Relaxed structures from a DFT study of interstitial H at the C core of the Lomer edge dislocation in SiC (F-43m)

They can include metastable forms and reference structures, such as a clean host or a free molecule. Learned potentials proposed many of the starting structures, and made any amorphous part.

The defect in the dipole's cell (C280HSi280, charge +3), relaxed in r2SCAN:
561
Lattice="15.3561 -15.482 -1.5404 15.3562 15.482 1.5401 0 0 12.3218" pbc="T T T"
Si 15.321 -13.821 0.002
C 13.917 -12.656 0.001
C 16.97 -12.727 0.001
Si 15.752 -9.399 0
Si 18.83 -9.443 0
Si 12.742 -9.322 0.001
Si 9.729 -9.21 0
C 20.433 -8.353 0
C 14.279 -8.267 0
C 17.315 -8.305 0
C 8.187 -8.196 0
C 11.271 -8.21 0
Si 6.648 -5.163 0
Si 9.728 -5.163 0
Si 12.737 -5.075 -0.001
Si 15.733 -4.99 -0.001
Si 18.82 -4.954 -0.001
Si 21.979 -4.894 0
Si 25.147 -4.904 0.001
C 8.188 -4.178 0
C 5.175 -4.059 0.001
C 11.2 -4.059 -0.001
C 14.165 -3.904 -0.001
C 17.218 -3.857 -0.001
C 20.349 -3.794 -0.001
C 26.762 -3.797 0.001
C 23.576 -3.716 0
Si 7.033 -1.044 0.001
Si 9.335 -1.045 0
Si 4.185 -0.675 0.001
Si 12.176 -0.675 0
Si 1.136 -0.582 0.002
Si 15.206 -0.576 -0.001
Si 22.042 -0.631 0
Si 18.251 -0.508 -0.001
Si 28.749 -0.519 0.002
Si 25.582 -0.371 0.001
C 15.07 -14.906 1.542
Si 14.078 -11.566 1.542
Si 17.128 -11.633 1.541
C 18.761 -10.562 1.541
C 15.666 -10.492 1.541
C 12.678 -10.377 1.541
Si 8.188 -7.184 1.54
Si 11.276 -7.189 1.54
Si 14.291 -7.198 1.54
Si 17.327 -7.194 1.54
Si 20.437 -7.206 1.54
Si 23.548 -7.214 1.542
C 6.64 -6.177 1.541
C 9.736 -6.178 1.54
C 12.781 -6.12 1.539
C 15.79 -6.081 1.539
C 18.87 -6.073 1.54
C 21.994 -6.037 1.541
Si 8.187 -3.176 1.541
Si 5.249 -3.02 1.542
Si 11.125 -3.02 1.54
Si 14.037 -2.822 1.54
Si 17.095 -2.758 1.539
Si 20.258 -2.68 1.53
Si 26.855 -2.677 1.543
C 6.769 -2.05 1.541
C 9.605 -2.05 1.54
C 3.932 -1.755 1.542
C 12.441 -1.754 1.539
C 15.459 -1.663 1.537
C 18.563 -1.597 1.53
C 28.538 -1.612 1.542
C 25.337 -1.49 1.543
Si 6.244 1.441 1.541
Si 10.121 1.441 1.541
Si 3.057 1.601 1.542
Si 13.301 1.606 1.54
Si 16.377 1.68 1.545
Si 27.655 1.756 1.544
C 8.184 2.41 1.541
C 4.783 2.654 1.541
C 11.582 2.656 1.54
C 14.739 2.765 1.541
C 20.694 3.04 1.538
C 26.389 3.046 1.542
C 23.533 3.307 1.535
Si 6.623 5.945 1.541
Si 9.751 5.945 1.541
Si 12.897 6.041 1.542
Si 15.97 6.093 1.543
Si 18.987 6.164 1.541
Si 21.999 6.275 1.539
C 8.188 7.11 1.541
C 11.298 7.127 1.541
C 14.411 7.181 1.542
C 17.45 7.216 1.542
C 20.459 7.274 1.541
Si 18.995 10.407 1.541
Si 12.921 10.527 1.542
Si 16.002 10.491 1.542
C 14.523 11.622 1.542
C 17.569 11.577 1.542
Si 23.631 -2.602 1.561
C 21.838 -1.532 1.566
Si 19.344 1.843 1.588
Si 22.246 2.066 1.554
Si 24.84 2.086 1.55
C 17.758 2.876 1.559
Si 15.32 -13.821 3.083
C 13.916 -12.655 3.081
C 16.97 -12.727 3.081
Si 15.752 -9.398 3.081
Si 18.83 -9.442 3.081
Si 12.742 -9.322 3.082
Si 9.73 -9.211 3.08
C 20.433 -8.352 3.081
C 14.279 -8.266 3.08
C 17.315 -8.304 3.08
C 8.188 -8.196 3.08
C 11.271 -8.211 3.08
Si 6.648 -5.163 3.081
Si 9.728 -5.163 3.081
Si 12.737 -5.075 3.08
Si 15.733 -4.989 3.079
Si 18.821 -4.948 3.079
Si 21.971 -4.888 3.082
Si 25.14 -4.898 3.088
C 8.188 -4.178 3.081
C 5.175 -4.059 3.082
C 11.2 -4.059 3.08
C 14.164 -3.904 3.079
C 17.216 -3.855 3.078
C 20.343 -3.784 3.077
C 26.756 -3.794 3.083
C 23.565 -3.714 3.095
Si 7.034 -1.044 3.081
Si 9.339 -1.044 3.081
Si 4.185 -0.675 3.082
Si 12.187 -0.674 3.08
Si 1.133 -0.582 3.083
Si 15.238 -0.578 3.079
Si 18.345 -0.51 3.078
Si 28.741 -0.518 3.083
Si 21.561 -0.361 3.088
Si 25.549 -0.369 3.086
C 5.905 0.381 3.081
C 10.467 0.381 3.08
C 2.803 0.518 3.082
C 13.567 0.521 3.079
C 16.655 0.585 3.076
C 19.748 0.685 3.066
C 27.33 0.67 3.082
C 22.732 1.063 3.085
C 24.365 1.062 3.081
Si 8.185 3.582 3.081
Si 4.91 3.763 3.081
Si 11.458 3.764 3.081
Si 14.591 3.858 3.083
Si 17.628 3.944 3.095
Si 20.607 4.102 3.083
Si 26.482 4.098 3.083
Si 23.541 4.281 3.078
C 6.596 4.784 3.081
C 9.774 4.784 3.081
C 12.963 4.923 3.082
C 16.049 5.006 3.088
C 19.05 5.108 3.082
C 22.013 5.268 3.079
C 25.072 5.263 3.078
Si 11.302 8.272 3.083
Si 14.404 8.29 3.083
Si 17.44 8.285 3.082
Si 20.455 8.295 3.081
C 9.752 9.438 3.084
C 12.867 9.406 3.083
C 15.944 9.4 3.082
C 18.951 9.363 3.082
Si 14.644 12.72 3.083
Si 17.695 12.66 3.082
C 16.272 13.815 3.083
C 15.07 -14.905 4.622
Si 14.078 -11.567 4.622
Si 17.128 -11.632 4.622
C 18.761 -10.562 4.621
C 15.666 -10.492 4.621
C 12.678 -10.377 4.621
Si 8.188 -7.184 4.621
Si 11.276 -7.19 4.621
Si 14.291 -7.198 4.62
Si 17.327 -7.192 4.62
Si 20.436 -7.204 4.621
Si 23.545 -7.21 4.622
C 6.64 -6.177 4.621
C 9.736 -6.178 4.621
C 12.78 -6.12 4.62
C 15.789 -6.08 4.62
C 18.869 -6.071 4.62
C 21.989 -6.035 4.622
Si 8.187 -3.176 4.621
Si 5.249 -3.019 4.622
Si 11.126 -3.019 4.62
Si 14.037 -2.821 4.62
Si 17.092 -2.756 4.619
Si 20.251 -2.665 4.62
Si 26.839 -2.671 4.623
Si 23.556 -2.541 4.625
C 6.769 -2.05 4.622
C 9.605 -2.05 4.621
C 3.931 -1.754 4.622
C 12.443 -1.754 4.62
C 15.461 -1.664 4.619
C 18.556 -1.605 4.617
C 28.532 -1.611 4.623
C 21.767 -1.48 4.618
C 25.321 -1.482 4.622
Si 6.244 1.441 4.621
Si 10.128 1.441 4.621
Si 3.057 1.601 4.622
Si 13.315 1.603 4.62
Si 16.407 1.667 4.62
Si 19.432 1.762 4.622
Si 27.653 1.755 4.623
Si 22.254 2.084 4.625
Si 24.835 2.081 4.624
C 8.186 2.41 4.621
C 4.783 2.654 4.622
C 11.589 2.655 4.62
C 14.757 2.758 4.62
C 17.81 2.834 4.621
C 20.701 3.047 4.621
C 26.386 3.044 4.622
C 23.544 3.318 4.62
Si 6.622 5.946 4.622
Si 9.752 5.945 4.622
Si 12.899 6.041 4.623
Si 15.972 6.093 4.626
Si 18.989 6.165 4.622
Si 22.001 6.274 4.621
C 8.188 7.11 4.622
C 11.299 7.127 4.623
C 14.412 7.181 4.624
C 17.452 7.217 4.623
C 20.461 7.274 4.621
Si 18.995 10.407 4.622
Si 12.917 10.53 4.623
Si 16.001 10.491 4.623
C 14.521 11.623 4.623
C 17.568 11.578 4.623
Si 15.32 -13.821 6.163
C 13.916 -12.655 6.162
C 16.97 -12.727 6.162
Si 15.752 -9.398 6.161
Si 18.83 -9.442 6.161
Si 12.742 -9.321 6.162
Si 9.73 -9.211 6.163
C 20.432 -8.352 6.161
C 14.279 -8.266 6.16
C 17.316 -8.304 6.161
C 8.188 -8.196 6.162
C 11.271 -8.211 6.162
Si 6.648 -5.162 6.161
Si 9.728 -5.163 6.161
Si 12.737 -5.075 6.16
Si 15.732 -4.988 6.16
Si 18.82 -4.947 6.16
Si 21.966 -4.88 6.161
Si 25.127 -4.884 6.162
C 8.188 -4.178 6.161
C 5.175 -4.059 6.162
C 11.2 -4.059 6.16
C 14.164 -3.903 6.16
C 17.214 -3.855 6.16
C 20.338 -3.787 6.16
C 26.751 -3.792 6.162
C 23.546 -3.693 6.161
Si 7.034 -1.043 6.162
Si 9.339 -1.044 6.161
Si 4.184 -0.675 6.162
Si 12.189 -0.674 6.16
Si 1.133 -0.582 6.163
Si 15.241 -0.579 6.16
Si 18.347 -0.513 6.16
Si 28.738 -0.518 6.163
Si 21.545 -0.364 6.16
Si 25.543 -0.367 6.162
C 5.905 0.381 6.162
C 10.468 0.381 6.161
C 2.803 0.518 6.162
C 13.57 0.52 6.16
C 16.66 0.581 6.16
C 19.757 0.675 6.16
C 27.328 0.671 6.162
C 22.726 1.065 6.16
C 24.361 1.064 6.162
Si 8.186 3.581 6.161
Si 4.91 3.763 6.162
Si 11.462 3.763 6.161
Si 14.6 3.853 6.161
Si 17.65 3.922 6.16
Si 20.606 4.101 6.16
Si 26.481 4.096 6.162
Si 23.544 4.285 6.161
C 6.596 4.783 6.162
C 9.776 4.783 6.161
C 12.968 4.92 6.161
C 16.062 4.994 6.161
C 19.053 5.108 6.161
C 22.014 5.268 6.161
C 25.075 5.266 6.161
Si 11.299 8.274 6.164
Si 14.402 8.292 6.162
Si 17.441 8.286 6.162
Si 20.456 8.295 6.161
C 9.748 9.44 6.165
C 12.864 9.408 6.163
C 15.943 9.4 6.163
C 18.951 9.363 6.162
Si 14.639 12.722 6.163
Si 17.693 12.66 6.163
C 16.27 13.815 6.163
C 15.07 -14.906 7.703
Si 14.078 -11.566 7.702
Si 17.128 -11.632 7.702
C 18.761 -10.562 7.701
C 15.666 -10.492 7.701
C 12.678 -10.376 7.701
Si 8.188 -7.184 7.702
Si 11.276 -7.189 7.702
Si 14.291 -7.198 7.701
Si 17.327 -7.192 7.701
Si 20.435 -7.204 7.701
Si 23.545 -7.211 7.7
C 6.64 -6.177 7.702
C 9.736 -6.177 7.701
C 12.781 -6.12 7.7
C 15.789 -6.08 7.701
C 18.868 -6.071 7.701
C 21.989 -6.035 7.7
Si 8.187 -3.176 7.701
Si 5.249 -3.019 7.702
Si 11.126 -3.019 7.701
Si 14.037 -2.821 7.7
Si 17.092 -2.756 7.7
Si 20.251 -2.665 7.7
Si 26.839 -2.671 7.702
Si 23.556 -2.542 7.697
C 6.769 -2.05 7.702
C 9.605 -2.049 7.701
C 3.931 -1.755 7.703
C 12.443 -1.754 7.7
C 15.461 -1.664 7.7
C 18.556 -1.605 7.702
C 28.532 -1.612 7.703
C 21.767 -1.48 7.703
C 25.321 -1.483 7.702
Si 6.244 1.441 7.702
Si 10.127 1.441 7.701
Si 3.057 1.601 7.702
Si 13.314 1.603 7.7
Si 16.407 1.667 7.699
Si 19.432 1.762 7.697
Si 27.653 1.755 7.702
Si 22.254 2.084 7.695
Si 24.835 2.081 7.701
C 8.186 2.41 7.701
C 4.782 2.654 7.702
C 11.589 2.655 7.701
C 14.757 2.758 7.701
C 17.81 2.834 7.7
C 20.701 3.047 7.701
C 26.386 3.044 7.702
C 23.544 3.318 7.702
Si 6.622 5.946 7.701
Si 9.751 5.946 7.701
Si 12.898 6.04 7.7
Si 15.972 6.093 7.697
Si 18.989 6.165 7.699
Si 22.001 6.274 7.701
C 8.187 7.111 7.701
C 11.299 7.126 7.701
C 14.412 7.181 7.699
C 17.452 7.217 7.701
C 20.461 7.274 7.702
Si 18.994 10.408 7.702
Si 12.912 10.532 7.702
Si 15.999 10.492 7.703
C 14.518 11.623 7.703
C 17.567 11.578 7.703
Si 15.321 -13.821 9.243
C 13.917 -12.656 9.242
C 16.97 -12.727 9.242
Si 15.752 -9.398 9.242
Si 18.83 -9.442 9.241
Si 12.742 -9.322 9.242
Si 9.73 -9.21 9.243
C 20.433 -8.352 9.241
C 14.279 -8.266 9.241
C 17.315 -8.304 9.241
C 8.187 -8.196 9.242
C 11.271 -8.21 9.242
Si 6.647 -5.163 9.242
Si 9.728 -5.163 9.242
Si 12.737 -5.075 9.241
Si 15.733 -4.989 9.241
Si 18.821 -4.948 9.241
Si 21.971 -4.888 9.24
Si 25.14 -4.898 9.235
C 8.188 -4.178 9.242
C 5.175 -4.059 9.243
C 11.2 -4.059 9.24
C 14.164 -3.903 9.24
C 17.216 -3.855 9.241
C 20.343 -3.784 9.244
C 26.757 -3.795 9.241
C 23.565 -3.714 9.227
Si 7.034 -1.044 9.242
Si 9.339 -1.044 9.241
Si 4.184 -0.675 9.243
Si 12.187 -0.674 9.241
Si 1.133 -0.582 9.243
Si 15.238 -0.578 9.24
Si 18.345 -0.51 9.241
Si 28.741 -0.518 9.242
Si 21.561 -0.361 9.233
Si 25.549 -0.369 9.238
C 5.905 0.381 9.242
C 10.467 0.381 9.242
C 2.803 0.518 9.243
C 13.567 0.521 9.241
C 16.655 0.585 9.243
C 27.33 0.67 9.243
C 22.732 1.062 9.236
C 24.365 1.062 9.243
Si 8.185 3.582 9.241
Si 4.91 3.763 9.242
Si 11.458 3.764 9.241
Si 14.591 3.857 9.238
Si 17.628 3.944 9.225
Si 20.607 4.102 9.238
Si 26.482 4.098 9.241
Si 23.541 4.281 9.244
C 6.596 4.784 9.242
C 9.774 4.784 9.241
C 12.963 4.922 9.24
C 16.049 5.006 9.234
C 19.05 5.108 9.24
C 22.013 5.268 9.243
C 25.072 5.263 9.245
Si 11.299 8.273 9.24
Si 14.403 8.29 9.241
Si 17.44 8.285 9.241
Si 20.455 8.295 9.241
C 9.748 9.44 9.238
C 12.864 9.407 9.241
C 15.942 9.4 9.242
C 18.95 9.363 9.243
Si 14.639 12.722 9.243
Si 17.693 12.66 9.243
C 16.27 13.815 9.243
C 19.748 0.685 9.254
Si 19.344 1.843 10.731
C 15.073 -14.906 10.783
Si 14.078 -11.566 10.783
Si 17.128 -11.632 10.783
C 18.761 -10.562 10.782
C 15.666 -10.492 10.782
C 12.678 -10.377 10.782
Si 8.188 -7.183 10.782
Si 11.276 -7.189 10.782
Si 14.291 -7.198 10.781
Si 17.327 -7.194 10.781
Si 20.437 -7.206 10.781
Si 23.548 -7.213 10.781
C 6.639 -6.177 10.782
C 9.736 -6.177 10.781
C 12.781 -6.12 10.781
C 15.79 -6.081 10.781
C 18.869 -6.073 10.781
C 21.993 -6.037 10.781
Si 8.187 -3.176 10.782
Si 5.249 -3.02 10.783
Si 11.125 -3.02 10.781
Si 14.037 -2.822 10.78
Si 17.095 -2.758 10.781
Si 20.258 -2.68 10.791
Si 26.855 -2.677 10.782
Si 23.631 -2.603 10.761
C 6.769 -2.05 10.782
C 9.605 -2.05 10.781
C 3.932 -1.755 10.783
C 12.441 -1.754 10.781
C 15.459 -1.663 10.782
C 18.563 -1.597 10.789
C 28.538 -1.612 10.783
C 21.838 -1.532 10.755
C 25.337 -1.49 10.781
Si 6.244 1.441 10.782
Si 10.121 1.441 10.781
Si 3.057 1.601 10.783
Si 13.301 1.606 10.78
Si 16.377 1.68 10.775
Si 27.655 1.756 10.782
Si 22.246 2.066 10.767
Si 24.84 2.086 10.774
C 8.184 2.41 10.782
C 4.782 2.654 10.782
C 11.581 2.656 10.781
C 14.739 2.765 10.78
C 17.758 2.876 10.762
C 20.694 3.04 10.783
C 26.388 3.046 10.781
C 23.533 3.307 10.787
Si 6.622 5.946 10.782
Si 9.75 5.946 10.781
Si 12.896 6.041 10.781
Si 15.97 6.093 10.779
Si 18.987 6.164 10.78
Si 22 6.275 10.782
C 8.187 7.11 10.781
C 11.298 7.127 10.78
C 14.41 7.181 10.781
C 17.45 7.216 10.782
C 20.459 7.274 10.782
Si 18.994 10.407 10.783
Si 12.917 10.529 10.782
Si 16.001 10.491 10.783
C 14.52 11.622 10.783
C 17.568 11.577 10.783
C 5.905 0.381 12.323
C 10.46 0.382 12.322
C 2.804 0.518 12.323
C 13.549 0.523 12.321
H 20.466 0.452 12.321
C 16.604 0.596 12.321
C 27.339 0.669 12.323
C 19.438 0.87 12.321
C 22.767 1.038 12.321
C 24.409 1.074 12.323
Si 8.184 3.582 12.322
Si 4.91 3.763 12.323
Si 11.456 3.764 12.322
Si 14.587 3.859 12.321
Si 17.626 3.945 12.321
Si 20.601 4.101 12.321
Si 26.481 4.098 12.323
Si 23.539 4.282 12.322
C 6.596 4.784 12.322
C 9.773 4.784 12.322
C 12.96 4.924 12.322
C 16.046 5.005 12.322
C 19.047 5.108 12.322
C 22.01 5.267 12.322
C 25.07 5.263 12.322
Si 11.301 8.272 12.321
Si 14.404 8.289 12.322
Si 17.44 8.285 12.322
Si 20.455 8.295 12.322
C 9.752 9.438 12.32
C 12.867 9.406 12.322
C 15.943 9.399 12.323
C 18.95 9.362 12.323
Si 14.644 12.72 12.323
Si 17.695 12.66 12.323
C 16.272 13.815 12.324
